Relaxed structures from a DFT study of gaseous MoCp; name: (cyclopentadienyl)molybdenum

They can include metastable forms and fragments. An ion may have rearranged or come apart. Learned potentials proposed many of the starting structures.

The neutral form of MoCp (5 C, 5 H and 1 Mo atoms, sextet), relaxed in ωB97X-D3(BJ):
11
pbc="F F F"
Mo -0.479 -1.786 0.656
C -0.432 0.522 0.99
C 0.941 0.251 0.745
C 1.071 -0.145 -0.605
C -0.207 -0.099 -1.211
C -1.143 0.311 -0.232
H -0.854 0.894 1.912
H 1.742 0.338 1.465
H 1.992 -0.432 -1.093
H -0.432 -0.334 -2.242
H -2.199 0.479 -0.386

The cation of MoCp (5 C, 5 H and 1 Mo atoms, charge +1, triplet), relaxed in ωB97X-D3(BJ):
11
pbc="F F F"
Mo 0.903 -0.206 1.387
C 0.293 -1.004 -0.644
C 0.919 0.263 -0.768
C 0.147 1.219 -0.022
C -0.959 0.507 0.573
C -0.851 -0.866 0.179
H 0.668 -1.935 -1.048
H 1.821 0.469 -1.326
H 0.324 2.284 0.026
H -1.757 0.938 1.161
H -1.509 -1.668 0.482

The anion of MoCp (5 C, 5 H and 1 Mo atoms, charge -1, septet), relaxed in ωB97X-D3(BJ):
11
pbc="F F F"
Mo 1.12 -0.315 1.69
C -1.121 -0.072 0.482
C -0.437 -1.129 -0.169
C 0.697 -0.582 -0.819
C 0.714 0.813 -0.57
C -0.41 1.128 0.234
H -2.028 -0.165 1.064
H -0.73 -2.17 -0.171
H 1.421 -1.132 -1.404
H 1.453 1.514 -0.931
H -0.679 2.112 0.593
